Relaxed structures: P4/mmm MnGa(101) on P63/mmc Ru(0001)

1 cell of MnGa(101) on 4 of Ru(0001), with [010] along [11-20]; the film is strained by +2.2% and −2.4% in the plane and +0.1% along its normal. The learned potential PET-MAD placed the film on the substrate, for up to three pairs of terminations. DFT then relaxed up to 6 Å on each side of the interface, with the rest of the substrate held and the rest of the film rigid, and the same atoms of each slab alone.

The interface (12 Ga, 12 Mn and 24 Ru atoms), relaxed in r2SCAN+rVV10:
48
Lattice="2.6992 0 0 0 9.3502 0 0 0 38.4" pbc="T T F"
Ru 0.001 1.557 7.357
Ru 1.35 3.895 7.357
Ru 0.001 6.232 7.357
Ru 1.35 8.57 7.357
Ru 1.35 0.779 9.409
Ru 0 3.117 9.409
Ru 1.35 5.455 9.409
Ru 0 7.792 9.409
Ru 2.699 1.557 11.56
Ru 1.349 3.895 11.56
Ru 2.699 6.232 11.56
Ru 1.349 8.57 11.56
Ru 1.349 0.772 13.703
Ru 2.699 3.106 13.708
Ru 1.349 5.447 13.703
Ru 2.699 7.781 13.708
Ru 2.699 1.564 15.819
Ru 1.349 3.901 15.815
Ru 2.699 6.239 15.819
Ru 1.349 8.577 15.815
Ru 1.349 0.78 17.906
Ru 2.698 3.141 17.889
Ru 1.349 5.455 17.906
Ru 2.698 7.816 17.888
Ga 2.698 1.61 20.02
Ga 2.698 6.285 20.021
Mn 1.348 3.93 20.075
Mn 1.348 8.605 20.075
Mn 1.348 2.248 22.26
Ga 2.698 4.591 22.261
Mn 1.348 6.923 22.26
Ga 2.698 9.266 22.261
Mn 1.348 0.561 24.458
Ga 2.697 2.897 24.459
Mn 1.348 5.236 24.458
Ga 2.697 7.572 24.459
Ga 2.697 1.197 26.67
Mn 1.348 3.535 26.67
Ga 2.697 5.873 26.67
Mn 1.348 8.21 26.67
Mn 1.348 1.825 28.875
Ga 2.697 4.162 28.875
Mn 1.348 6.5 28.875
Ga 2.697 8.837 28.875
Mn 1.348 0.114 31.079
Ga 2.697 2.452 31.079
Mn 1.348 4.789 31.079
Ga 2.697 7.127 31.079

The strained slab of P4/mmm MnGa(101) alone (12 Ga and 12 Mn atoms), relaxed in r2SCAN+rVV10:
24
Lattice="2.6992 0 0 0 9.3502 0 0 0 25.6" pbc="T T F"
Ga 2.698 1.62 7.105
Ga 2.698 6.295 7.105
Mn 1.349 3.968 7.262
Mn 1.349 8.643 7.262
Mn 1.349 2.289 9.504
Ga 2.699 4.653 9.475
Mn 1.349 6.964 9.504
Ga 2.699 9.328 9.475
Mn 1.349 0.562 11.694
Ga 2.699 2.904 11.694
Mn 1.349 5.237 11.694
Ga 2.699 7.579 11.694
Ga 2.698 1.186 13.902
Mn 1.349 3.523 13.902
Ga 2.698 5.861 13.902
Mn 1.349 8.199 13.902
Mn 1.349 1.813 16.107
Ga 2.698 4.151 16.107
Mn 1.349 6.488 16.107
Ga 2.698 8.826 16.107
Mn 1.349 0.103 18.312
Ga 2.698 2.44 18.312
Mn 1.349 4.778 18.312
Ga 2.698 7.115 18.312
